Relaxed structures from a DFT study of an O vacancy near the interface of amorphous HfO2 on amorphous InGa3Zn2O8

They can include metastable forms and reference structures, such as a clean host or a free molecule. Learned potentials proposed many of the starting structures, and made any amorphous part.

A periodic cell (Ga30Hf40In10O159Zn20, charge +2), relaxed in HSE06:
259
Lattice="11 0 0 0 11 0 0 0 25.96" pbc="T T T"
Ga 0.797 4.85 0.306
O 0.598 1.358 0.398
Ga 1.806 9.33 0.611
O 4.46 5.762 0.678
O 4.268 10.991 0.687
O 0.613 7.958 0.812
O 3.473 8.462 0.91
O 10.233 5.837 1.007
Zn 4.713 1.877 1.094
In 9.729 2.43 1.136
O 7.644 10.036 1.3
O 7.2 5.749 1.559
Zn 7.238 0.892 1.735
O 1.81 5.493 1.747
Zn 7.056 7.902 1.772
In 9.71 9.862 1.882
O 0.978 10.351 1.943
Ga 4.503 9.762 2.117
Ga 1.361 1.285 2.171
O 3.106 2.016 2.226
O 6.197 2.596 2.184
Zn 5.75 4.556 2.162
Ga 0.501 6.763 2.336
O 8.996 7.821 2.264
O 0.563 3.041 2.407
O 9.317 0.874 2.507
Ga 8.87 5.558 2.508
In 3.457 6.774 2.452
O 8.852 3.691 2.565
Zn 2.629 3.831 2.759
O 5.237 8.055 2.85
O 5.729 0.039 3.022
O 1.704 7.862 3.164
O 4.237 4.929 3.358
O 3.302 10.146 3.456
O 10.539 5.791 3.591
Zn 7.57 2.795 3.693
Ga 1.472 9.658 3.747
Zn 4.006 0.965 3.759
Ga 0.17 4.076 3.929
O 10.258 9.627 3.985
O 1.144 0.732 4.082
O 8.07 6.083 4.184
In 10.068 0.782 4.548
In 9.028 7.934 4.472
Ga 6.725 10.638 4.492
O 1.902 4.315 4.579
Ga 5.441 7.865 4.718
O 7.09 8.876 4.671
O 7.995 0.974 4.944
O 3.483 6.925 4.861
O 10.25 2.951 5.045
O 6.547 3.59 5.057
Ga 3.478 5.087 5.173
O 3.644 1.94 5.303
Ga 7.204 5.195 5.519
O 1.612 9.313 5.597
O 5.888 6.43 5.728
O 5.863 0.214 6.004
In 1.892 1.178 6.059
Ga 2.774 8.041 6.131
Zn 5.043 2.893 6.17
O 4.585 8.685 6.343
O 9.737 7.859 6.415
O 10.801 0.282 6.552
Zn 0.019 9.27 6.711
Ga 7.431 1.077 6.793
Ga 10.457 3.375 6.821
O 4.068 4.528 6.831
O 7.984 5.161 7.206
Ga 4.756 10.35 7.157
O 10.569 5.122 7.277
O 1.03 2.569 7.35
Zn 5.681 7.226 7.43
O 3.045 10.979 7.418
O 9.08 2.296 7.547
O 6.307 2.321 7.558
Ga 9.144 6.587 7.604
O 2.075 7.416 7.705
O 8.312 10.729 7.778
Ga 9.914 0.63 8.179
O 7.436 7.612 8.226
Zn 0.954 5.881 8.256
In 7.702 3.604 8.634
O 5.803 10.358 8.644
O 0.448 9.772 8.663
Ga 4.22 4.667 8.764
O 4.566 6.641 8.892
Ga 7.485 9.375 8.864
Ga 2.228 10.319 8.938
Zn 1.8 2.622 9.043
Zn 5.447 1.591 9.196
O 3.779 2.886 9.172
O 10.226 6.868 9.192
O 6.041 4.627 9.54
Ga 2.879 7.379 9.452
O 2.389 5.45 9.585
O 3.488 9.16 9.604
O 1.98 0.76 10.007
O 9.931 0.964 9.995
O 7.208 2.028 10.035
Ga 10.765 8.65 10.005
O 8.997 9.269 10.118
In 6.338 6.622 10.207
O 8.905 4.142 10.391
O 6.475 8.801 10.49
O 1.368 7.799 10.611
Ga 4.926 9.895 10.649
Ga 9.581 5.844 10.657
O 4.83 0.72 10.77
O 1.112 3.132 10.768
Ga 8.343 0.925 10.966
Zn 0.479 0.41 11.117
O 8.171 6.819 11.182
In 3.313 1.98 11.271
Ga 1.836 4.793 11.36
Zn 7.253 3.455 11.472
O 3.506 4.013 11.722
O 0.007 5.339 11.687
Ga 8.01 8.748 11.678
O 5.053 6.724 11.848
O 0.133 9.573 11.869
In 10.284 3.146 12.033
O 7.776 10.642 12.152
O 4.619 9.444 12.391
O 8.369 2.093 12.451
Ga 4.684 5.11 12.495
Ga 1.163 8.016 12.505
O 10.937 1.238 12.783
O 6.251 4.21 12.822
O 2.146 6.309 12.852
O 2.785 0.976 13.003
Zn 5.724 8.082 13.183
O 1.227 3.674 13.377
O 10.623 7.404 13.439
O 7.642 8.224 13.392
Zn 10.417 10.366 13.481
Zn 3.436 10.205 13.578
O 9.661 4.259 13.77
Hf 0.284 5.514 13.863
Hf 7.437 0.715 13.973
Hf 1.41 1.867 14.143
O 2.143 8.62 14.066
O 5.722 1.928 14.274
O 4.38 5.225 14.376
Zn 8.917 7.371 14.554
Hf 3.22 6.91 14.724
O 8.961 10.611 14.723
Hf 5.868 3.926 14.826
O 4.958 7.937 14.97
O 0.584 10.925 15.121
O 6.173 10.598 15.236
O 8.324 2.068 15.321
O 1.699 5.688 15.387
O 3.407 10.528 15.514
O 10.993 2.385 15.608
O 7.348 4.926 15.627
O 10.123 5.893 15.625
O 2.762 2.198 15.664
Hf 4.678 1.067 15.821
Hf 9.319 3.917 15.78
Hf 9.839 0.827 16.112
Hf 1.674 9.544 16.174
O 7.909 7.701 16.271
Hf 6.156 8.84 16.447
O 5.135 3.198 16.542
O 2.744 7.712 16.636
O 0.019 8.144 16.702
O 0.041 4.147 17.141
Hf 0.702 6.231 17.071
Hf 1.784 3.045 17.235
O 5.473 7.022 17.493
O 10.172 10.414 17.532
O 5.578 0.911 17.575
O 8.656 4.392 17.642
Hf 7.146 5.779 17.587
Hf 9.212 8.562 17.738
O 7.546 9.772 17.78
O 9.416 1.849 17.9
O 2.165 10.308 17.879
O 2.199 4.931 18.044
O 5.051 9.425 18.116
O 3.283 2.255 18.338
Hf 5.239 2.715 18.546
Hf 3.773 7.889 18.467
O 0.865 1.809 18.564
O 8.307 6.942 18.731
Hf 10.064 3.632 18.933
O 6.337 4.479 18.899
O 10.775 5.809 18.953
O 1.72 7.542 19.034
Hf 6.394 10.845 19.218
Hf 10.085 0.464 19.263
Hf 2.652 0.577 19.371
O 6.896 1.92 19.536
O 10.197 8.514 19.542
O 3.854 6.298 19.786
Hf 1.723 5.651 19.945
O 4.614 0.904 20.048
O 3.229 9.398 20.125
O 8.374 10.749 20.092
O 0.705 3.922 20.342
O 8.788 4.511 20.255
O 0.826 10.91 20.29
Hf 9.482 6.555 20.434
O 9.876 2.068 20.524
Hf 1.02 8.838 20.525
O 4.867 3.5 20.57
Hf 7.089 3.533 20.736
O 6.154 9.799 21.013
O 2.479 1.852 21.153
O 0.415 6.894 21.297
O 8.087 7.764 21.331
Hf 0.579 2.278 21.517
Hf 4.556 5.448 21.491
O 6.571 5.166 21.811
O 2.51 5.556 21.846
Hf 8.148 9.7 21.836
Hf 4.353 9.155 21.885
Hf 4.324 2.015 21.969
O 10.28 9.562 21.968
O 5.211 7.296 22.104
O 2.253 8.531 22.231
O 6.471 2.283 22.446
O 9.16 5.756 22.389
O 4.225 0.054 22.595
Hf 7.275 6.736 22.935
O 4.204 3.939 22.985
O 0.257 3.468 23.105
Hf 1.585 6.88 23.125
O 0.461 0.965 23.244
O 7.286 8.716 23.539
O 8.681 10.827 23.558
Hf 10.668 10.193 23.788
Hf 9.779 4.641 23.887
O 0.205 8.215 24
O 4.263 8.977 24.046
O 3.1 1.734 24.177
O 5.813 5.962 24.43
O 3.127 6.392 24.358
Hf 6.869 2.179 24.479
O 8.025 3.849 24.453
O 0.322 5.857 24.602
Hf 3.819 10.88 24.63
O 6.014 0.304 24.689
Hf 1.199 2.229 24.702
O 8.562 6.443 24.712
Hf 4.042 4.534 24.881
O 1.852 10.244 24.99
Hf 7.482 9.985 25.175
Hf 4.665 7.485 25.335
O 5.368 3.055 25.498
O 2.234 3.884 25.487
Hf 10.144 7.434 25.515
O 10.588 3.553 25.568
O 9.591 9.453 25.585
Zn 7.219 5.319 25.668
O 8.126 1.446 25.914
O 6.334 8.364 25.957

A periodic cell (Ga30Hf40In10O159Zn20, charge +1, net moment 1 μB), relaxed in HSE06:
259
Lattice="11 0 0 0 11 0 0 0 25.96" pbc="T T T"
O 6.277 8.396 0.004
Ga 0.805 4.84 0.197
O 0.614 1.357 0.398
Ga 1.777 9.352 0.578
O 4.465 5.75 0.714
O 4.227 10.981 0.675
O 0.475 8.071 0.841
O 10.247 5.84 0.933
O 3.419 8.455 0.905
Zn 4.709 1.859 1.085
In 9.739 2.425 1.109
O 7.692 9.982 1.294
O 7.177 5.788 1.604
Zn 7.273 0.853 1.73
O 1.792 5.501 1.667
Zn 7.047 7.926 1.765
In 9.749 9.796 1.848
O 1.004 10.366 1.952
Zn 5.686 4.572 2.078
Ga 4.471 9.76 2.103
Ga 1.366 1.284 2.165
O 3.109 2.016 2.233
O 6.197 2.607 2.153
Ga 0.482 6.761 2.271
O 8.968 7.77 2.328
O 0.56 3.027 2.405
In 3.435 6.759 2.448
O 9.331 0.848 2.476
O 8.866 3.709 2.535
Ga 8.859 5.593 2.512
Zn 2.591 3.842 2.719
O 5.204 8.057 2.847
O 5.736 0.036 2.988
O 1.692 7.841 3.138
O 4.208 4.912 3.359
O 10.546 5.787 3.542
O 3.308 10.141 3.481
Zn 7.532 2.864 3.635
Ga 1.471 9.64 3.738
Zn 4.002 0.972 3.755
Ga 0.138 4.071 3.904
O 10.261 9.616 3.974
O 1.139 0.736 4.09
O 8.112 6.041 4.248
In 10.057 0.776 4.516
In 9.007 7.933 4.487
Ga 6.714 10.635 4.473
O 1.872 4.304 4.565
Ga 5.413 7.859 4.709
O 7.062 8.871 4.676
O 7.996 0.95 4.938
O 3.462 6.906 4.869
O 10.224 2.956 5.04
O 6.571 3.559 5.095
Ga 3.448 5.062 5.162
O 3.643 1.951 5.303
Ga 7.192 5.183 5.55
O 1.581 9.285 5.587
O 5.878 6.429 5.724
O 5.842 0.23 5.975
In 1.87 1.217 6.042
Ga 2.747 8.024 6.127
Zn 5.037 2.894 6.184
O 4.556 8.685 6.335
O 9.705 7.877 6.435
O 10.779 0.305 6.557
Zn 10.987 9.295 6.694
Ga 7.423 1.09 6.766
Ga 10.426 3.389 6.81
O 4.054 4.53 6.833
Ga 4.724 10.364 7.119
O 1.017 2.611 7.332
O 10.534 5.134 7.291
O 7.943 5.171 7.257
Zn 5.65 7.232 7.42
O 3.009 10.982 7.389
O 6.304 2.312 7.576
O 9.067 2.314 7.571
Ga 9.114 6.598 7.618
O 2.043 7.414 7.705
O 8.29 10.752 7.782
Ga 9.893 0.64 8.197
O 7.4 7.634 8.23
Zn 0.922 5.885 8.273
O 5.77 10.38 8.608
In 7.677 3.602 8.678
O 0.401 9.794 8.66
Ga 4.205 4.669 8.771
O 4.543 6.653 8.895
Ga 7.442 9.403 8.851
Ga 2.191 10.327 8.909
Zn 1.776 2.651 9.023
Zn 5.469 1.535 9.19
O 3.767 2.875 9.151
O 10.196 6.888 9.205
Ga 2.848 7.383 9.443
O 6.012 4.636 9.558
O 2.371 5.457 9.594
O 3.452 9.169 9.582
O 1.951 0.771 9.974
O 9.899 0.99 10.026
Ga 10.721 8.679 10.009
O 7.172 2.061 10.102
O 8.949 9.317 10.119
In 6.327 6.636 10.193
O 8.869 4.157 10.441
O 6.429 8.827 10.48
O 1.336 7.821 10.597
Ga 9.56 5.863 10.678
Ga 4.866 9.878 10.665
O 4.824 0.697 10.772
O 1.134 3.143 10.767
Ga 8.308 0.943 11.012
Zn 0.476 0.444 11.127
In 3.315 1.994 11.201
O 8.153 6.854 11.171
Ga 1.855 4.806 11.397
Zn 7.261 3.483 11.573
O 3.544 4.014 11.697
O 10.984 5.322 11.69
Ga 7.959 8.809 11.67
O 0.1 9.599 11.849
O 5.105 6.66 11.878
In 10.299 3.147 12.033
O 7.705 10.691 12.207
O 4.526 9.358 12.378
O 8.386 2.103 12.503
Ga 4.739 5.046 12.534
Ga 1.151 8.037 12.486
O 0.013 1.294 12.822
O 2.123 6.322 12.817
O 2.845 0.958 12.934
O 6.245 4.117 12.996
Zn 5.709 8.056 13.18
O 1.296 3.724 13.345
O 10.612 7.408 13.406
O 7.611 8.254 13.36
Zn 10.412 10.414 13.467
Zn 3.46 10.219 13.609
O 9.729 4.202 13.813
Hf 0.276 5.524 13.864
Hf 7.447 0.797 14.086
Hf 1.585 1.944 14.098
O 2.124 8.614 14.054
O 4.316 5.237 14.382
Zn 8.945 7.479 14.506
O 5.767 2.028 14.724
Hf 3.203 6.928 14.7
O 8.954 10.68 14.731
O 4.951 7.926 14.97
Hf 5.757 4.017 15.052
O 0.555 10.786 15.064
O 8.51 2.13 15.341
O 6.148 10.608 15.268
O 1.69 5.686 15.361
O 3.067 2.439 15.495
O 3.327 10.565 15.518
O 7.352 5.044 15.625
O 10.109 5.945 15.616
O 0.444 2.181 15.773
Hf 9.171 4.082 15.803
Hf 9.973 0.844 16.108
Hf 4.623 0.972 16.088
O 7.993 7.899 16.14
Hf 1.607 9.461 16.154
Hf 6.194 8.84 16.415
O 2.748 7.681 16.605
O 0.031 8.111 16.712
Hf 1.861 2.997 17.142
O 5.438 3.971 17.064
O 10.993 4.116 17.051
Hf 0.702 6.201 17.062
O 10.124 10.384 17.506
O 5.947 1.177 17.603
O 5.531 7.149 17.564
O 8.502 4.266 17.727
Hf 9.163 8.498 17.724
Hf 6.899 5.576 17.808
O 9.565 1.828 17.894
O 3.516 1.879 17.885
O 4.968 9.665 17.93
O 7.507 9.682 17.892
O 2.156 10.134 17.892
O 2.201 4.831 18.011
Hf 3.739 8.037 18.432
O 1.082 1.826 18.589
O 8.28 6.842 18.668
Hf 5.292 2.8 18.78
Hf 10.121 3.638 18.901
O 10.802 5.769 18.912
O 1.714 7.519 18.997
Hf 6.418 10.905 19.2
Hf 10.081 0.411 19.262
Hf 2.684 0.514 19.308
O 6.272 4.631 19.482
O 10.174 8.452 19.536
O 3.877 6.381 19.664
O 6.926 2.052 19.766
Hf 1.793 5.626 19.91
O 4.636 0.927 19.988
O 3.282 9.402 20.088
O 8.368 10.789 20.101
O 0.805 10.812 20.192
O 0.765 3.907 20.339
O 8.936 4.536 20.274
Hf 9.486 6.55 20.419
O 9.897 2.067 20.469
O 4.294 3.445 20.468
Hf 1.009 8.787 20.491
O 6.146 9.772 20.943
Hf 7.479 3.425 21.102
O 2.418 1.629 21.153
Hf 4.689 5.352 21.254
O 0.438 6.824 21.262
O 8.054 7.727 21.302
Hf 0.589 2.283 21.514
O 2.654 5.604 21.765
Hf 8.109 9.663 21.809
Hf 4.38 9.086 21.868
O 10.258 9.506 21.935
Hf 4.241 2.006 21.997
O 6.596 4.989 21.993
O 5.27 7.225 22.02
O 2.28 8.486 22.158
O 9.146 5.796 22.429
O 6.379 2.213 22.519
O 4.266 10.995 22.558
O 4.239 3.942 22.94
Hf 7.237 6.722 22.933
O 0.438 3.47 23.112
Hf 1.624 6.819 23.069
O 0.411 0.95 23.232
O 7.194 8.731 23.49
O 8.658 10.79 23.509
Hf 10.65 10.163 23.744
Hf 9.724 4.469 23.779
O 3.131 1.705 24.047
O 0.304 8.212 23.968
O 4.244 8.932 24.021
O 3.09 6.373 24.396
Hf 6.881 2.182 24.507
O 0.304 5.804 24.493
O 5.776 5.974 24.465
O 7.988 3.892 24.634
Hf 3.855 10.85 24.585
O 6.013 0.292 24.726
Hf 1.234 2.185 24.676
O 8.476 6.563 24.711
Hf 4.069 4.528 24.81
O 1.866 10.284 24.971
Hf 7.486 9.956 25.15
Hf 10.169 7.37 25.397
Hf 4.63 7.469 25.358
O 5.335 3.027 25.492
O 10.598 3.51 25.508
O 2.27 3.839 25.461
O 9.574 9.408 25.496
Zn 7.235 5.39 25.707
O 8.146 1.388 25.91

A periodic cell (Ga30Hf40In10O159Zn20), relaxed in HSE06:
259
Lattice="11 0 0 0 11 0 0 0 25.96" pbc="T T T"
O 6.234 8.4 0.017
Ga 0.845 4.835 0.141
O 0.647 1.346 0.412
Ga 1.78 9.362 0.561
O 4.485 5.745 0.725
O 4.254 10.977 0.675
O 10.263 5.838 0.911
O 0.426 8.123 0.859
O 3.409 8.448 0.897
Zn 4.745 1.864 1.041
In 9.777 2.423 1.113
O 7.724 9.945 1.279
O 1.803 5.503 1.635
O 7.181 5.808 1.648
Zn 7.307 0.826 1.706
Zn 7.059 7.936 1.761
In 9.784 9.769 1.824
Zn 5.682 4.569 2.046
O 1.051 10.368 1.964
O 6.209 2.611 2.148
Ga 4.485 9.754 2.092
Ga 1.405 1.278 2.164
O 3.146 2.016 2.223
Ga 0.492 6.758 2.241
O 0.588 3.014 2.413
In 3.447 6.751 2.436
O 8.977 7.75 2.353
O 9.354 0.829 2.472
O 8.905 3.717 2.543
Ga 8.878 5.607 2.519
Zn 2.597 3.843 2.696
O 5.206 8.055 2.848
O 5.771 0.031 2.974
O 1.709 7.828 3.126
O 4.212 4.906 3.359
O 10.576 5.786 3.53
O 3.344 10.136 3.492
Zn 7.537 2.885 3.605
Zn 4.039 0.979 3.734
Ga 1.504 9.629 3.732
Ga 0.143 4.065 3.894
O 10.283 9.607 3.969
O 1.163 0.732 4.097
O 8.163 6.025 4.284
In 10.076 0.765 4.501
In 9.022 7.935 4.492
Ga 6.734 10.628 4.466
O 1.879 4.288 4.564
Ga 5.416 7.855 4.705
O 7.068 8.862 4.684
O 8.019 0.928 4.947
O 3.469 6.897 4.879
O 10.24 2.948 5.039
O 6.602 3.546 5.101
Ga 3.451 5.051 5.154
O 3.671 1.942 5.297
Ga 7.206 5.178 5.555
O 1.593 9.273 5.583
O 5.889 6.424 5.718
O 5.853 0.222 5.968
In 1.888 1.23 6.032
Ga 2.753 8.013 6.133
Zn 5.056 2.895 6.173
O 4.562 8.679 6.341
O 9.711 7.883 6.447
O 10.789 0.305 6.56
Zn 10.998 9.301 6.688
Ga 7.432 1.084 6.759
Ga 10.438 3.386 6.806
O 4.064 4.524 6.829
Ga 4.729 10.364 7.109
O 1.034 2.618 7.328
O 10.535 5.131 7.294
O 7.941 5.176 7.271
Zn 5.653 7.226 7.414
O 3.013 10.983 7.388
O 6.313 2.306 7.572
O 9.079 2.315 7.575
Ga 9.117 6.599 7.62
O 2.042 7.415 7.713
O 8.292 10.752 7.79
Ga 9.899 0.637 8.197
O 7.395 7.636 8.235
Zn 0.92 5.884 8.279
O 5.767 10.384 8.605
In 7.684 3.596 8.675
O 0.404 9.795 8.664
Ga 4.209 4.665 8.766
O 4.54 6.649 8.89
Ga 7.439 9.405 8.855
Ga 2.194 10.329 8.908
Zn 1.776 2.652 9.028
Zn 5.47 1.529 9.184
O 3.768 2.876 9.155
O 10.194 6.888 9.21
Ga 2.845 7.382 9.45
O 6.013 4.633 9.555
O 2.364 5.46 9.601
O 3.45 9.168 9.59
O 1.953 0.773 9.975
O 9.9 0.984 10.028
Ga 10.72 8.684 10.015
O 7.174 2.054 10.095
O 8.945 9.313 10.125
In 6.323 6.637 10.188
O 8.865 4.157 10.441
O 6.424 8.831 10.482
O 1.332 7.825 10.604
Ga 9.553 5.863 10.68
Ga 4.861 9.881 10.675
O 4.822 0.7 10.771
O 1.122 3.145 10.766
Ga 8.31 0.941 11.014
Zn 0.479 0.451 11.134
In 3.315 1.998 11.208
O 8.144 6.853 11.171
Ga 1.842 4.805 11.406
Zn 7.249 3.481 11.562
O 3.531 4.019 11.698
O 10.975 5.324 11.694
Ga 7.952 8.809 11.677
O 5.094 6.671 11.868
O 0.092 9.605 11.853
In 10.289 3.15 12.044
O 7.699 10.691 12.208
O 4.526 9.374 12.39
O 8.375 2.106 12.499
Ga 4.726 5.059 12.53
Ga 1.138 8.042 12.495
O 0.003 1.297 12.824
O 2.111 6.327 12.824
O 2.832 0.962 12.935
O 6.223 4.111 12.972
Zn 5.699 8.057 13.187
O 1.284 3.725 13.346
O 10.598 7.412 13.409
O 7.604 8.247 13.365
Zn 10.397 10.421 13.47
Zn 3.465 10.231 13.632
O 9.716 4.207 13.817
Hf 0.261 5.529 13.874
Hf 7.426 0.808 14.09
Hf 1.577 1.947 14.112
O 2.113 8.626 14.057
O 4.307 5.253 14.374
Zn 8.923 7.466 14.53
O 5.741 2.027 14.72
Hf 3.186 6.937 14.71
O 8.937 10.69 14.73
Hf 5.744 4.02 15.043
O 4.928 7.949 14.967
O 0.543 10.802 15.063
O 8.485 2.14 15.334
O 6.136 10.626 15.273
O 1.669 5.693 15.369
O 3.042 2.446 15.513
O 3.31 10.591 15.532
O 7.336 5.062 15.585
O 10.085 5.954 15.618
O 0.421 2.196 15.772
Hf 9.141 4.094 15.812
Hf 9.954 0.857 16.106
Hf 4.615 0.992 16.128
O 7.96 7.893 16.161
Hf 1.586 9.47 16.16
Hf 6.171 8.87 16.427
O 2.715 7.693 16.6
O 0.003 8.12 16.712
O 5.426 3.946 17.024
O 10.964 4.123 17.063
Hf 0.684 6.21 17.08
Hf 1.839 2.992 17.165
O 10.113 10.396 17.504
O 5.966 1.22 17.624
O 5.484 7.203 17.55
O 8.445 4.289 17.72
Hf 9.141 8.504 17.742
Hf 6.854 5.644 17.791
O 9.538 1.849 17.878
O 3.512 1.882 17.903
O 4.947 9.728 17.912
O 7.493 9.701 17.896
O 2.162 10.103 17.903
O 2.181 4.836 18.013
Hf 3.689 8.096 18.438
O 1.062 1.778 18.573
O 8.247 6.859 18.682
Hf 5.309 2.854 18.809
Hf 10.054 3.665 18.904
O 10.761 5.774 18.912
O 1.664 7.525 18.99
Hf 10.08 0.437 19.25
Hf 6.418 10.941 19.211
Hf 2.683 0.509 19.329
O 6.048 4.806 19.39
O 10.141 8.438 19.546
O 3.834 6.466 19.671
O 6.937 2.119 19.825
Hf 1.784 5.63 19.919
O 4.645 0.941 20.003
O 3.275 9.433 20.094
O 8.369 10.806 20.107
O 0.78 10.798 20.184
O 0.729 3.902 20.321
O 8.863 4.553 20.274
O 4.212 3.436 20.434
Hf 9.465 6.523 20.444
O 9.849 2.094 20.452
Hf 0.97 8.78 20.509
O 6.142 9.745 20.906
O 2.381 1.609 21.159
Hf 4.754 5.324 21.154
Hf 7.658 3.279 21.319
O 0.418 6.795 21.268
O 8.057 7.691 21.327
Hf 0.552 2.298 21.534
O 2.67 5.583 21.739
Hf 8.092 9.635 21.794
Hf 4.385 9.046 21.866
O 10.263 9.468 21.928
Hf 4.238 1.995 21.983
O 6.652 4.916 21.951
O 5.287 7.176 22.007
O 2.292 8.441 22.129
O 6.325 2.153 22.54
O 9.137 5.751 22.518
O 4.278 10.963 22.541
O 4.27 3.937 22.898
Hf 7.22 6.685 22.949
O 0.565 3.466 23.131
Hf 1.641 6.769 23.057
O 0.412 0.934 23.238
O 7.104 8.736 23.437
O 8.653 10.742 23.484
Hf 10.653 10.144 23.732
Hf 9.708 4.307 23.755
O 3.185 1.692 24.033
O 0.357 8.212 23.967
O 4.233 8.907 24.013
O 3.101 6.335 24.394
Hf 7.002 2.184 24.485
O 0.328 5.792 24.481
O 5.78 5.956 24.465
Hf 3.916 10.84 24.572
O 6.069 0.282 24.743
Hf 1.288 2.145 24.675
O 8.004 3.963 24.762
Hf 4.117 4.484 24.765
O 8.391 6.779 24.765
O 1.906 10.314 24.971
Hf 7.492 9.89 25.119
Hf 10.188 7.342 25.36
Hf 4.61 7.442 25.356
O 5.392 3.018 25.461
O 10.647 3.477 25.495
O 2.322 3.805 25.468
O 9.598 9.417 25.471
Zn 7.267 5.473 25.742
O 8.206 1.396 25.931
